Relaxed surfaces of Al2Si2O7 (P21/c)

Miller indices refer to the conventional cell with roughly a = 6.1 Å, b = 7.8 Å, c = 8.7 Å, beta = 99.9°. A slab's termination, or an adsorbate's site, needn't be the most stable one. Unless it was free, the lattice is the bulk crystal's, which may come from another functional.

A (10-1) slab (16 Al, 56 O and 16 Si atoms), relaxed in r2SCAN:
88
Lattice="7.8068 0 0 0 9.7086 0 0 0 25.6552" pbc="T T F"
O 0.01 4.661 6.795
O 1.144 2.344 7.295
O 2.617 0.078 7.553
Si 0.067 3.431 7.832
Al 0.688 5.853 7.985
O 4.907 8.242 7.982
O 7.171 6.907 8.14
Al 3.215 8.327 8.243
Si 1.914 1.324 8.305
O 2.618 6.52 8.257
O 4.437 4.381 8.401
O 6.583 2.528 8.521
O 0.729 4.397 9.027
Si 5.978 7.549 8.954
Al 4.815 2.78 9.079
O 0.765 0.745 9.246
O 2.994 2.265 9.19
Si 3.679 5.515 9.226
Al 6.886 0.819 9.556
O 5.03 0.91 9.655
O 4.871 6.559 9.875
O 6.688 8.681 9.937
O 2.938 8.784 10.063
O 1.033 6.735 10.343
O 2.793 4.801 10.434
Si 4.079 0.149 10.773
Al 0.853 4.958 10.759
O 4.814 3.232 10.888
Al 2.921 3.018 11.026
O 6.894 4.857 10.963
Si 1.917 7.803 11.132
O 1.074 3.085 11.249
O 7.074 1.079 11.359
O 3.184 1.227 11.584
O 4.973 8.893 11.737
Si 5.805 4.135 11.833
Al 6.859 8.934 11.812
O 3.035 7.133 12.016
O 0.918 8.769 11.999
Si 0.15 2.156 12.208
Al 4.759 7.046 12.231
O 6.675 7.164 12.381
O 4.903 5.207 12.689
O 1.044 5.393 12.772
O 6.763 3.158 12.883
O 2.904 3.344 12.966
O 1.132 1.387 13.275
Al 3.048 1.505 13.424
Si 7.657 6.395 13.447
O 4.772 1.418 13.639
O 6.889 9.491 13.656
Si 2.002 4.416 13.822
Al 0.948 9.326 13.843
O 2.834 9.367 13.918
O 4.623 7.325 14.071
O 0.733 7.472 14.296
O 6.733 5.466 14.407
Si 5.89 0.748 14.523
Al 4.886 5.533 14.629
O 0.913 3.694 14.692
O 2.992 5.319 14.767
Al 6.954 3.593 14.896
Si 3.728 8.402 14.882
O 5.013 3.75 15.221
O 6.774 1.816 15.313
O 4.868 9.475 15.592
O 1.118 9.579 15.719
O 2.936 1.992 15.78
O 2.777 7.641 16.001
Al 0.921 7.732 16.099
Si 4.128 3.036 16.43
O 7.042 7.806 16.409
O 4.813 6.286 16.465
O 7.078 4.154 16.628
Al 2.992 5.771 16.576
Si 1.829 1.002 16.701
O 1.224 6.023 17.134
O 3.37 4.17 17.254
Al 4.592 0.224 17.412
O 5.189 2.031 17.398
Si 5.893 7.227 17.35
O 0.636 1.644 17.515
O 2.9 0.309 17.673
Al 7.119 2.698 17.67
Si 7.74 5.12 17.824
O 5.19 8.473 18.102
O 6.663 6.207 18.36
O 7.797 3.89 18.86

A (010) slab (16 Al, 56 O and 16 Si atoms), relaxed in r2SCAN:
88
Lattice="6.1449 0 0 1.6414 8.6009 0 0 0 31.6485" pbc="T T F"
O 2.366 3.228 6.594
Si 2.77 3.24 8.051
O 4.38 3.293 8.59
O 5.695 5.817 8.848
O 6.566 8.402 8.828
O 2.701 1.632 8.921
Al 5.985 4.058 9.017
O 1.755 4.169 9.049
Al 4.631 1.495 9.226
O 6.352 2.154 9.288
Si 6.349 7.046 9.609
Si 1.533 1.659 10.079
O 1.578 6.497 10.429
Al 1.818 4.599 10.846
O 1.232 0.251 10.903
O 6.081 4.272 10.896
O 5.177 7.528 10.931
O 4.472 1.392 10.96
O 3.632 5.189 10.96
Al 3.271 7.022 10.976
O 2.07 2.771 11.183
Si 3.992 0.267 11.939
Si 4.869 4.624 11.901
O 1.918 4.639 12.775
O 2.906 7.071 12.769
Al 0.951 0.319 12.907
O 2.751 0.85 12.861
O 4.369 3.284 12.855
Al 2.343 2.76 13.01
O 5.25 5.701 12.986
O 6.869 8.508 12.95
O 0.563 2.119 13.18
Si 2.286 5.891 13.736
Si 5.451 2.704 14.026
O 7.177 6.459 14.591
Al 5.397 5.849 14.735
O 0.884 0.04 14.78
O 2.484 2.947 14.754
Al 6.798 8.292 14.823
O 5.848 3.999 14.943
O 3.392 5.351 14.911
O 4.99 7.708 14.901
O 4.83 1.532 14.989
Si 3.743 8.287 15.797
Si 2.923 3.987 15.851
O 2.572 1.051 16.737
O 4.169 3.407 16.748
O 5.651 5.832 16.659
O 6.669 8.299 16.705
Al 5.977 3.991 16.825
Al 4.576 1.548 16.913
O 1.705 4.34 16.869
O 3.305 7.248 16.895
O 6.357 2.159 17.057
Si 6.272 7.004 17.622
Si 1.465 1.59 17.912
O 1.383 6.419 18.468
Al 3.164 7.061 18.639
O 4.429 1.4 18.662
O 6.048 4.208 18.698
Al 1.771 4.619 18.741
O 3.571 5.15 18.787
O 5.189 7.584 18.793
O 1.098 0.338 18.873
O 2.085 2.771 18.879
Si 4.048 0.324 19.747
Si 4.813 4.568 19.709
O 2.89 7.071 20.466
O 2.812 0.889 20.688
Al 2.45 2.722 20.672
O 4.357 3.227 20.717
O 2.052 4.552 20.745
O 5.293 5.693 20.688
Al 0.997 0.299 20.802
O 6.902 8.573 20.752
O 0.757 2.196 21.219
Si 2.354 5.96 21.57
Si 5.528 2.745 22.04
Al 5.452 5.796 22.423
O 7.173 6.455 22.361
Al 6.806 8.358 22.631
O 2.576 8.47 22.599
O 3.522 5.933 22.728
O 4.874 1.516 22.801
O 5.746 4.102 22.821
O 5.2 7.594 23.058
Si 3.591 7.541 23.597
O 3.187 7.529 25.054

A (001) slab (16 Al, 56 O and 16 Si atoms), relaxed in r2SCAN:
88
Lattice="6.1449 0 0 0 7.8068 0 0 0 32.3423" pbc="T T F"
O 5.798 1.538 7.417
O 5.13 4.465 7.4
Si 5.393 2.966 7.951
Al 3.629 4.685 8.311
O 3.666 2.879 8.362
O 2.177 5.578 8.42
O 1.872 1.018 8.935
Al 0.138 0.964 9.15
O 6.126 2.857 9.422
Si 3.116 1.773 9.464
O 0.045 6.917 9.499
O 4.382 0.764 9.633
Si 1.425 6.016 9.81
O 4.226 5.034 10.023
Al 4.447 6.872 10.229
O 2.78 2.885 10.719
O 2.586 6.887 10.656
O 1.015 4.82 10.776
Al 0.634 3.118 11.128
O 0.404 1.18 11.222
Si 3.783 4.105 11.33
O 5.096 3.343 11.896
O 4.767 7.144 11.954
Si 6.027 0.254 12.435
O 3.186 5.094 12.483
Al 2.904 7.027 12.492
O 2.821 0.974 12.646
O 0.966 6.843 12.974
O 1.141 2.982 13.073
O 5.628 1.169 13.727
Si 2.372 2.075 13.681
Al 5.501 3.048 13.707
O 5.408 4.905 13.979
O 3.601 3.076 14.053
Al 3.531 4.932 14.329
Si 0.484 5.913 14.342
O 3.384 6.812 14.328
O 1.72 4.996 14.916
O 1.915 1.124 15.052
O 0.053 7.006 15.384
Al 6.053 0.945 15.569
O 5.796 2.871 15.557
Si 3.007 7.744 15.615
O 4.274 0.781 16.185
O 3.912 4.685 16.158
Si 5.179 3.841 16.727
Al 2.133 4.848 16.773
O 2.39 6.775 16.785
O 1.988 3.102 16.958
O 0.127 5.027 17.29
O 0.321 1.093 17.427
Al 4.655 1.029 18.013
Si 1.557 2.009 18
O 4.802 2.908 18.015
O 4.585 6.98 18.289
O 2.778 1.001 18.364
O 2.558 5.072 18.615
Al 2.685 6.951 18.635
Si 5.814 5.978 18.662
O 0.9 6.886 19.269
O 1.075 2.94 19.368
O 5.366 4.877 19.696
Al 5.282 3.124 19.85
O 5 1.19 19.859
Si 2.159 4.158 19.907
O 3.419 3.241 20.388
O 3.09 7.246 20.446
Si 4.403 0.202 21.012
O 1.637 5.084 21.12
Al 1.407 7.021 21.214
O 1.026 0.917 21.566
O 5.406 6.789 21.624
O 5.6 2.983 21.686
Al 3.739 2.969 22.113
O 3.96 1.131 22.319
Si 0.616 2.113 22.533
O 3.804 4.667 22.709
O 1.996 3.013 22.843
Si 5.071 5.676 22.878
O 2.06 6.761 22.92
Al 1.903 4.868 23.192
O 0.17 4.922 23.408
O 6.009 1.674 23.923
Al 4.557 0.781 24.032
O 4.521 6.782 23.981
Si 2.793 6.869 24.391
O 3.056 0.562 24.942
O 2.388 5.442 24.926

A (10-2) slab (24 Al, 84 O and 24 Si atoms), relaxed in r2SCAN:
132
Lattice="7.8068 0 0 0 13.688 0 0 0 25.5066" pbc="T T F"
O 6.023 4.688 6.246
O 5.688 11.532 6.246
O 7.452 2.683 7.112
O 4.258 9.527 7.112
Al 6.246 6.1 7.254
O 4.671 6.748 7.343
Al 5.464 12.944 7.254
O 7.039 13.592 7.343
O 2.683 2.08 7.456
Si 6.255 3.659 7.487
O 1.221 8.924 7.456
Si 5.456 10.503 7.487
Al 1.076 2.371 7.95
Al 2.827 9.215 7.95
O 4.985 2.967 8.277
O 6.725 9.811 8.277
O 4.581 0.393 8.391
O 7.13 7.237 8.391
O 6.743 4.864 8.533
O 2.712 5.404 8.498
O 4.968 11.708 8.533
O 1.191 12.248 8.498
Si 3.814 1.852 8.578
Si 0.089 8.696 8.578
Si 3.901 6.498 8.694
Si 0.002 13.342 8.694
O 0.698 1.062 9.112
O 3.206 7.906 9.112
O 1.112 3.48 9.424
O 2.792 10.324 9.424
Si 1.937 4.844 9.805
Si 1.967 11.688 9.805
O 4.924 6.021 9.914
Al 6.823 6.05 9.918
Al 4.887 12.894 9.918
O 6.786 12.865 9.914
O 3.098 1.808 10.076
O 0.805 8.652 10.076
O 0.848 5.976 10.268
O 3.055 12.82 10.268
Al 0.713 2.126 10.603
Al 3.19 8.97 10.603
O 6.797 2.201 10.775
O 4.913 9.045 10.775
O 3.015 4.501 10.914
O 0.889 11.345 10.914
Al 4.708 4.71 11.242
Al 7.003 11.554 11.242
O 6.591 4.794 11.278
O 5.12 11.638 11.278
O 4.881 0.579 11.395
O 6.83 7.423 11.395
Al 3.033 0.582 11.474
Al 0.87 7.426 11.474
O 1.113 0.681 11.683
O 2.791 7.525 11.683
Si 5.778 1.825 11.92
Si 5.933 8.669 11.92
O 0.967 3.379 12.269
O 2.936 10.223 12.269
O 4.9 3.145 12.357
O 6.81 9.989 12.357
Si 7.601 4.585 12.53
Si 4.109 11.429 12.53
O 4.559 5.697 12.72
O 7.151 12.541 12.72
O 0.656 5.928 12.786
O 3.248 12.772 12.786
Si 0.206 0.196 12.977
Si 3.697 7.04 12.977
O 2.907 1.635 13.149
O 0.996 8.479 13.149
O 6.84 1.401 13.238
O 4.871 8.245 13.238
Si 2.029 2.955 13.587
Si 1.874 9.799 13.587
O 6.694 4.099 13.824
O 5.016 10.943 13.824
Al 4.774 4.198 14.032
Al 6.937 11.042 14.032
O 2.926 4.201 14.112
O 0.977 11.045 14.112
O 2.687 6.83 14.228
O 1.216 13.674 14.228
Al 3.099 0.07 14.264
Al 0.804 6.914 14.264
O 4.792 0.279 14.593
O 6.918 7.123 14.593
O 1.01 2.58 14.731
O 2.894 9.424 14.731
Al 7.093 2.655 14.903
Al 4.617 9.499 14.903
O 4.751 5.648 15.239
O 6.959 12.492 15.239
O 4.708 2.973 15.431
O 7.002 9.817 15.431
O 1.021 5.603 15.593
Al 2.92 5.574 15.589
Al 0.983 12.418 15.589
O 2.883 12.447 15.593
Si 5.84 6.781 15.702
Si 5.87 13.625 15.702
O 6.695 1.3 16.082
O 5.015 8.144 16.082
O 7.109 3.718 16.394
O 4.601 10.562 16.394
Si 7.804 5.126 16.812
Si 3.906 11.97 16.812
Si 3.993 2.928 16.929
Si 7.717 9.772 16.929
O 6.616 6.22 17.009
O 2.839 6.76 16.973
O 5.095 13.064 17.009
O 1.064 13.604 16.973
O 3.226 4.387 17.115
O 0.677 11.231 17.115
O 2.822 1.813 17.23
O 1.082 8.657 17.23
Al 6.731 2.409 17.556
Al 4.98 9.253 17.556
Si 1.552 1.121 18.02
Si 2.351 7.965 18.02
O 5.124 2.7 18.051
O 6.586 9.544 18.051
O 0.768 4.876 18.164
O 3.136 11.72 18.164
Al 2.342 5.524 18.253
Al 1.561 12.368 18.253
O 0.355 2.097 18.394
O 3.549 8.941 18.394
O 1.784 0.093 19.261
O 2.119 6.937 19.261
